Relaxed structures from a DFT study of the Ga vacancy at the Ga core of the 90° Shockley partial in GaAs (F-43m)

They can include metastable forms and reference structures, such as a clean host or a free molecule. Learned potentials proposed many of the starting structures, and made any amorphous part.

The defect in the dipole's cell (As288Ga287, charge -1), relaxed in r2SCAN:
575
Lattice="19.6274 -19.6999 0.0151 21.968 19.6999 -0.0305 0 0 16.0337" pbc="T T T"
As 10.98 -10.254 0.016
As 17.971 -10.252 0.007
Ga 20.293 -9.438 0.004
As 20.322 -6.976 0.009
As 27.198 -6.989 0.003
Ga 22.638 -6.151 0.006
Ga 29.5 -6.2 0.022
Ga 8.598 -6.115 0.009
Ga 15.698 -6.139 0.002
As 15.819 -3.681 -0.003
As 22.757 -3.689 0.006
As 29.558 -3.74 0.014
Ga 18.179 -2.867 0.005
Ga 25.076 -2.861 -0.003
As 18.51 -0.42 0.003
As 35.452 2.827 -0.002
As 21.13 2.874 0.001
As 14.353 3.006 0.01
Ga 23.462 3.712 -0.004
Ga 16.634 3.757 0.013
As 30.6 6.106 0.028
As 16.706 6.192 0.014
As 23.576 6.166 -0.001
Ga 12.124 6.984 -0.007
Ga 18.999 6.998 0.003
Ga 25.907 6.982 0.001
Ga 32.94 6.959 -0.004
As 12.127 9.416 -0.006
As 19.022 9.444 0.005
As 25.945 9.442 -0.005
Ga 14.423 10.208 0.031
Ga 21.32 10.274 -0.007
Ga 28.272 10.268 0.005
As 21.288 12.729 -0.013
As 28.248 12.73 -0.015
Ga 16.687 13.468 -0.009
Ga 23.595 13.559 -0.021
Ga 18.855 16.801 -0.027
Ga 30.585 3.621 0.083
As 14.402 12.648 0.07
Ga 31.869 -3.012 0.214
Ga 13.872 0.625 0.308
As 32.429 -0.623 0.719
Ga 11.654 0.617 1.4
As 34.725 -0.612 1.737
As 12.253 -3.586 1.876
Ga 24.313 0.43 1.937
Ga 39.304 0.431 1.945
As 10.968 2.94 1.931
Ga 6.491 3.754 1.947
As 22 19.282 1.936
As 16.996 -16.816 2
Ga 19.308 -15.992 1.997
As 19.179 -13.537 2.004
As 26.038 -13.503 1.987
Ga 14.477 -12.746 2.011
Ga 21.487 -12.723 1.998
As 14.468 -10.263 2.008
As 21.441 -10.263 2.005
As 28.299 -10.251 1.996
Ga 30.608 -9.505 2.008
Ga 9.818 -9.391 2.026
Ga 16.803 -9.434 2.013
Ga 23.742 -9.435 2.004
As 30.602 -7.076 2.012
As 16.837 -6.964 2.021
As 23.765 -6.98 2.009
As 9.829 -6.903 2.011
Ga 19.174 -6.152 2.015
Ga 26.069 -6.173 2.004
Ga 12.18 -6.065 1.953
As 5.033 -3.666 2.012
As 19.297 -3.689 2.022
As 26.16 -3.714 2.002
Ga 35.106 -3.031 2.005
Ga 21.634 -2.855 2.007
Ga 28.464 -2.93 2.015
Ga 7.358 -2.791 2.043
Ga 14.686 -2.814 1.992
As 28.782 -0.472 1.95
As 21.955 -0.405 1.99
Ga 4.657 0.413 2.033
Ga 17.494 0.413 2.044
As 4.24 2.866 1.988
As 17.71 2.871 2.016
As 24.628 2.877 1.99
Ga 34.161 3.573 2.004
Ga 20.011 3.703 2.011
Ga 27.002 3.674 1.998
Ga 13.206 3.83 1.988
As 27.084 6.142 1.999
As 34.104 6.073 1.99
As 13.266 6.247 2.014
As 20.123 6.158 2.008
Ga 29.434 6.947 2.038
Ga 8.692 7.017 1.958
Ga 15.569 6.99 2.019
Ga 22.431 6.993 2.005
As 15.579 9.426 2.03
As 22.47 9.45 2.001
As 29.461 9.433 2.01
Ga 17.868 10.247 2.01
Ga 24.786 10.279 1.998
As 17.834 12.694 2.006
As 24.764 12.737 1.99
Ga 20.121 13.531 1.992
Ga 27.084 13.577 1.993
As 20.015 15.984 1.977
Ga 22.3 16.824 1.966
Ga 32.887 -6.299 2.117
As 15.209 -0.402 2.081
As 31.708 2.773 2.136
As 32.853 -3.867 2.239
As 7.04 -0.338 2.18
Ga 31.03 0.399 2.449
As 11.768 -0.372 3.689
Ga 11.183 -2.764 3.925
As 38.094 -0.426 3.892
Ga 27.636 0.408 3.906
Ga 35.709 0.416 3.87
Ga 9.842 3.808 3.948
As 20.444 -16.826 4.008
Ga 22.739 -16.002 4.011
As 15.682 -13.543 4.011
As 22.618 -13.548 4.009
Ga 18.009 -12.721 4.009
Ga 24.908 -12.722 4.008
As 10.983 -10.267 4.023
As 17.973 -10.26 4.012
As 24.86 -10.273 4.01
Ga 27.153 -9.475 4.005
Ga 13.307 -9.393 4.007
Ga 20.293 -9.443 4.011
As 20.324 -6.982 4.014
As 27.153 -7.04 4.011
As 13.325 -6.906 3.992
Ga 29.462 -6.331 4.016
Ga 22.636 -6.152 4.011
Ga 15.679 -6.112 4.027
Ga 8.676 -6.003 4.02
As 29.456 -3.915 4.003
As 36.239 -3.763 4.028
As 22.751 -3.694 4.01
As 15.777 -3.644 4.043
As 8.698 -3.498 4.019
Ga 3.792 -2.878 4.005
Ga 25.066 -2.873 4.003
Ga 18.155 -2.849 4.028
As 3.441 -0.426 3.981
As 25.333 -0.418 3.98
Ga 1.13 0.417 3.972
Ga 20.86 0.424 4.033
As 28.142 2.831 4.026
As 14.28 2.87 3.973
As 21.146 2.875 4.011
As 35.424 2.858 3.99
As 7.564 3.007 3.986
Ga 16.572 3.686 4.013
Ga 23.478 3.707 4
Ga 37.767 3.698 3.97
As 16.675 6.141 4.02
As 9.838 6.241 3.953
As 23.59 6.168 4.003
Ga 32.943 6.942 4.005
Ga 12.126 7.02 4.014
Ga 18.974 6.964 4.011
Ga 25.922 6.992 4.001
As 12.124 9.448 4.016
As 19.007 9.416 4.009
As 25.968 9.461 3.998
Ga 14.433 10.198 4.042
Ga 21.305 10.254 4.005
Ga 28.301 10.305 4.006
As 21.271 12.709 3.997
As 28.307 12.786 3.993
Ga 16.687 13.486 4.018
Ga 23.574 13.536 3.991
As 23.459 15.988 3.977
Ga 18.857 16.821 3.972
As 18.512 -0.404 4.091
Ga 14.06 0.394 4.075
Ga 30.568 3.613 4.131
As 30.595 6.098 4.07
As 14.42 12.628 4.08
Ga 31.666 -3.04 4.243
Ga 8.069 0.619 4.259
As 31.151 -0.636 4.769
Ga 10.286 0.602 5.347
As 28.846 -0.618 5.764
As 34.787 -0.476 5.92
Ga 39.256 0.418 5.916
As 10.93 2.924 5.919
As 21.974 19.285 5.944
As 16.966 -16.825 6.01
Ga 19.284 -16.001 6.016
As 19.165 -13.543 6.018
As 26.036 -13.507 6.024
Ga 14.515 -12.703 6.018
Ga 21.476 -12.728 6.019
As 21.431 -10.269 6.019
As 28.302 -10.256 6.008
As 14.486 -10.234 6.01
Ga 30.602 -9.482 6.036
Ga 9.818 -9.394 6.025
Ga 16.819 -9.425 6.017
Ga 23.732 -9.444 6.015
As 30.6 -7.05 6.042
As 16.851 -6.963 6.018
As 23.751 -6.992 6.018
As 9.826 -6.908 6.023
Ga 19.184 -6.152 6.02
Ga 26.055 -6.202 6.018
Ga 12.17 -6.055 6.013
As 26.122 -3.753 6.016
As 4.999 -3.7 6.005
As 19.307 -3.694 6.022
As 12.223 -3.569 6.018
Ga 28.421 -3.023 5.989
Ga 21.642 -2.861 6.018
Ga 35.081 -2.941 6.016
Ga 7.307 -2.811 6.001
As 6.744 -0.404 6.033
As 21.967 -0.413 6.034
Ga 4.463 0.402 6.023
Ga 24.289 0.441 6.006
As 4.232 2.871 6.002
As 17.685 2.865 6.024
As 24.61 2.885 6.014
Ga 6.499 3.748 6.032
Ga 13.215 3.713 5.982
Ga 20.002 3.689 6.013
Ga 26.969 3.701 6.004
Ga 34.241 3.689 6.034
As 20.115 6.148 6.014
As 13.248 6.163 6
As 27.072 6.161 6.014
As 34.158 6.151 6.008
Ga 8.696 7.004 5.975
Ga 15.544 6.96 6.024
Ga 22.427 6.979 6.007
Ga 29.418 6.975 6.046
As 15.568 9.402 6.043
As 22.464 9.436 6.007
As 29.455 9.449 6.019
Ga 17.862 10.222 6.014
Ga 24.78 10.261 6.003
As 17.836 12.668 6.01
As 24.749 12.717 5.994
Ga 20.115 13.531 5.999
Ga 27.067 13.551 5.991
As 20.005 15.988 5.983
Ga 22.29 16.826 5.98
Ga 32.895 -6.288 6.094
Ga 14.628 -2.785 6.068
Ga 17.31 0.42 6.091
As 31.91 2.826 6.149
As 32.867 -3.853 6.171
As 14.921 -0.334 6.228
Ga 32.557 0.444 6.453
As 10.129 -0.397 7.638
Ga 10.794 -2.767 7.913
As 25.495 -0.418 7.945
Ga 27.89 0.421 7.9
Ga 35.94 0.39 7.881
Ga 9.825 3.761 7.921
As 20.445 -16.827 8.018
Ga 22.749 -16.008 8.037
As 15.685 -13.533 8.025
As 22.627 -13.546 8.02
Ga 18.01 -12.714 8.027
Ga 24.911 -12.69 8.026
As 10.98 -10.254 8.034
As 17.971 -10.252 8.026
As 24.876 -10.24 8.019
Ga 13.312 -9.41 8.019
Ga 20.292 -9.437 8.025
Ga 27.178 -9.442 8.016
As 20.322 -6.976 8.028
As 27.198 -6.991 8.023
As 13.346 -6.934 8.002
Ga 22.638 -6.15 8.024
Ga 29.5 -6.2 8.04
Ga 8.592 -6.11 8.024
Ga 15.696 -6.137 8.026
As 36.229 -3.792 8.004
As 8.493 -3.663 8.023
As 15.813 -3.68 8.031
As 22.757 -3.689 8.024
As 29.56 -3.741 8.031
Ga 3.808 -2.862 8.024
Ga 18.172 -2.868 8.031
Ga 25.077 -2.861 8.015
As 38.237 -0.434 7.961
Ga 1.114 0.411 8.016
Ga 20.824 0.423 8.02
As 35.45 2.826 8.017
As 7.597 2.855 8.008
As 21.126 2.871 8.024
As 28.181 2.859 7.984
As 14.34 2.994 8.021
Ga 16.622 3.746 8.026
Ga 23.459 3.709 8.017
Ga 37.766 3.708 8.001
As 30.601 6.106 8.045
As 9.823 6.2 7.971
As 16.698 6.183 8.029
As 23.574 6.163 8.018
Ga 12.118 6.976 7.997
Ga 18.992 6.99 8.019
Ga 25.905 6.979 8.019
Ga 32.941 6.958 8.013
As 12.125 9.41 8.009
As 19.016 9.437 8.022
As 25.943 9.438 8.013
Ga 14.42 10.205 8.046
Ga 21.313 10.265 8.011
Ga 28.27 10.265 8.023
As 21.277 12.719 8.005
As 28.243 12.725 8.005
Ga 16.685 13.466 8.008
Ga 23.581 13.546 8
As 23.47 15.998 7.985
Ga 18.854 16.801 7.993
As 3.441 -0.416 8.063
As 18.495 -0.42 8.051
Ga 7.799 0.341 8.088
Ga 30.586 3.621 8.1
As 14.4 12.645 8.087
Ga 31.871 -3.013 8.231
Ga 13.843 0.613 8.31
As 32.432 -0.623 8.736
Ga 11.559 0.667 9.28
As 34.726 -0.613 9.757
As 12.204 -3.54 9.897
As 10.954 2.969 9.912
As 16.993 -16.818 10.023
Ga 19.305 -15.994 10.027
As 19.179 -13.538 10.026
As 26.043 -13.525 10.008
Ga 14.476 -12.745 10.03
Ga 21.489 -12.724 10.027
As 14.467 -10.262 10.026
As 21.441 -10.264 10.025
As 28.304 -10.266 10.015
Ga 30.607 -9.51 10.024
Ga 9.816 -9.385 10.04
Ga 16.803 -9.434 10.033
Ga 23.741 -9.434 10.025
As 30.602 -7.08 10.028
As 16.837 -6.965 10.042
As 23.766 -6.979 10.026
As 9.822 -6.899 10.025
Ga 19.174 -6.153 10.034
Ga 26.07 -6.174 10.023
Ga 12.162 -6.032 9.97
As 5.022 -3.672 10.028
As 19.297 -3.691 10.043
As 26.162 -3.715 10.019
Ga 35.106 -3.032 10.024
Ga 21.633 -2.857 10.026
Ga 28.466 -2.93 10.032
Ga 14.646 -2.816 10.015
Ga 7.305 -2.683 10.017
As 28.785 -0.472 9.966
As 21.957 -0.408 10.012
Ga 4.728 0.384 10.021
Ga 24.314 0.43 9.956
Ga 39.297 0.429 9.984
As 4.276 2.852 10
As 17.691 2.867 10.035
As 24.628 2.876 10.009
Ga 34.161 3.574 10.022
Ga 19.999 3.697 10.031
Ga 27.003 3.674 10.016
Ga 13.194 3.837 9.99
As 27.084 6.142 10.017
As 34.103 6.074 10.009
As 20.115 6.152 10.025
As 13.261 6.25 10.024
Ga 8.691 6.996 9.982
Ga 15.564 6.989 10.033
Ga 22.424 6.987 10.022
As 15.576 9.424 10.046
As 22.464 9.443 10.018
As 29.461 9.433 10.027
Ga 17.865 10.244 10.027
Ga 24.779 10.274 10.015
As 17.831 12.691 10.024
As 24.757 12.73 10.006
Ga 20.118 13.528 10.011
Ga 27.074 13.579 10.01
As 20.011 15.981 9.997
Ga 22.295 16.822 9.992
As 21.986 19.279 9.998
Ga 32.886 -6.301 10.134
As 15.126 -0.399 10.126
Ga 17.436 0.412 10.081
Ga 6.558 3.721 10.07
Ga 29.434 6.948 10.055
As 31.708 2.773 10.153
As 32.853 -3.869 10.256
As 7.09 -0.264 10.293
Ga 31.032 0.399 10.465
As 11.521 -0.326 11.693
As 38.088 -0.428 11.924
Ga 27.64 0.409 11.921
Ga 35.706 0.416 11.893
Ga 9.716 3.717 11.913
As 20.463 -16.828 12.025
Ga 22.771 -16.024 12.019
As 22.632 -13.561 12.025
As 15.682 -13.544 12.028
Ga 18.009 -12.723 12.027
Ga 24.919 -12.724 12.019
As 10.979 -10.262 12.038
As 17.974 -10.262 12.03
As 24.863 -10.274 12.026
Ga 27.157 -9.481 12.02
Ga 13.302 -9.386 12.02
Ga 20.294 -9.445 12.029
As 20.325 -6.985 12.031
As 27.155 -7.044 12.027
As 13.317 -6.897 12.001
Ga 29.463 -6.333 12.032
Ga 22.638 -6.154 12.028
Ga 15.674 -6.11 12.044
Ga 8.662 -5.989 12.028
As 29.457 -3.916 12.02
As 36.238 -3.766 12.047
As 22.754 -3.696 12.025
As 8.637 -3.506 12.013
Ga 3.805 -2.854 12.022
Ga 18.146 -2.851 12.043
Ga 25.068 -2.874 12.019
Ga 11.074 -2.763 11.95
As 3.513 -0.403 12.012
As 25.339 -0.419 11.995
Ga 1.19 0.418 12.007
Ga 20.848 0.422 12.047
As 7.578 2.665 11.984
As 28.144 2.831 12.042
As 14.245 2.877 11.988
As 21.14 2.873 12.028
As 35.423 2.858 12.009
Ga 16.554 3.679 12.033
Ga 23.474 3.706 12.017
Ga 37.766 3.697 11.99
As 16.666 6.137 12.036
As 9.83 6.176 11.971
As 23.588 6.166 12.019
Ga 32.941 6.946 12.021
Ga 12.105 7 12.024
Ga 18.968 6.961 12.028
Ga 25.919 6.992 12.018
As 12.117 9.434 12.031
As 19.005 9.415 12.026
As 25.965 9.459 12.015
Ga 21.304 10.255 12.022
Ga 28.296 10.307 12.022
As 21.275 12.711 12.015
As 28.302 12.784 12.006
Ga 16.685 13.482 12.036
Ga 23.579 13.543 12.008
As 23.472 15.995 11.996
Ga 18.856 16.819 11.993
As 15.764 -3.643 12.057
As 18.494 -0.406 12.106
Ga 13.913 0.411 12.089
Ga 30.568 3.614 12.148
As 30.595 6.099 12.087
Ga 14.426 10.19 12.058
As 14.418 12.622 12.097
Ga 31.667 -3.041 12.259
As 31.151 -0.636 12.785
As 28.847 -0.619 13.78
As 7.113 -0.261 13.831
Ga 10.717 0.639 13.757
As 34.78 -0.478 13.939
Ga 39.274 0.421 13.936
Ga 6.572 3.729 13.906
As 16.974 -16.824 14.026
Ga 19.296 -16.003 14.024
As 19.17 -13.545 14.033
As 26.05 -13.52 14.027
Ga 14.513 -12.703 14.031
Ga 21.484 -12.734 14.026
As 21.434 -10.273 14.034
As 28.308 -10.263 14.022
As 14.485 -10.235 14.021
Ga 9.816 -9.39 14.042
Ga 16.818 -9.426 14.032
Ga 23.734 -9.444 14.027
As 16.851 -6.965 14.03
As 23.752 -6.992 14.034
As 9.819 -6.904 14.032
Ga 19.185 -6.153 14.034
Ga 26.056 -6.202 14.032
Ga 12.162 -6.057 14.025
As 26.123 -3.754 14.032
As 5.038 -3.667 14.017
As 19.309 -3.697 14.032
As 12.208 -3.569 14.012
Ga 28.422 -3.024 14.005
Ga 21.644 -2.863 14.031
Ga 35.08 -2.942 14.033
Ga 7.331 -2.695 14.026
As 21.973 -0.415 14.039
Ga 4.74 0.401 13.981
Ga 24.293 0.441 14.018
As 4.29 2.863 14.004
As 17.678 2.866 14.039
As 24.611 2.885 14.028
As 10.914 3.029 13.952
Ga 13.238 3.748 14.012
Ga 19.998 3.691 14.028
Ga 26.97 3.702 14.019
As 13.249 6.187 14.02
As 20.115 6.15 14.03
As 27.073 6.162 14.03
As 34.157 6.153 14.024
Ga 8.7 6.994 13.977
Ga 15.55 6.968 14.043
Ga 22.428 6.983 14.023
As 22.469 9.442 14.023
As 29.454 9.45 14.034
Ga 17.865 10.227 14.031
Ga 24.786 10.272 14.018
As 17.84 12.672 14.027
As 24.765 12.732 14.01
Ga 20.12 13.535 14.016
Ga 27.084 13.58 14.003
As 20.015 15.992 14.001
Ga 22.303 16.831 13.996
As 22.001 19.289 13.962
Ga 30.604 -9.482 14.051
As 30.601 -7.051 14.059
Ga 32.895 -6.288 14.111
Ga 14.613 -2.781 14.078
Ga 17.282 0.423 14.096
Ga 34.24 3.691 14.051
Ga 29.418 6.976 14.063
As 15.57 9.408 14.06
As 32.866 -3.854 14.189
As 14.871 -0.323 14.22
As 31.909 2.826 14.166
Ga 32.553 0.445 14.471
As 10.162 -0.445 15.849
Ga 27.889 0.421 15.916
Ga 35.937 0.391 15.894
As 20.461 -16.828 16.025
Ga 22.764 -16.013 16.006
As 15.685 -13.532 16.039
As 22.634 -13.55 16.03
Ga 18.011 -12.714 16.038
Ga 24.916 -12.691 16.016
As 24.878 -10.241 16.031
Ga 13.314 -9.417 16.03
Ga 27.179 -9.44 16.023
As 13.35 -6.944 16.007
As 36.23 -3.79 16.02
As 8.505 -3.666 16.029
Ga 3.84 -2.846 16.021
Ga 10.831 -2.838 15.955
As 3.562 -0.39 16.008
As 25.495 -0.418 15.96
As 38.235 -0.435 15.968
Ga 1.191 0.415 16.005
Ga 7.808 0.397 16.026
Ga 20.834 0.425 16.02
As 7.599 2.889 15.992
As 28.18 2.859 16
Ga 37.769 3.709 16.013
Ga 9.833 3.779 16.006
As 9.828 6.214 15.993
As 23.495 16.014 16.001
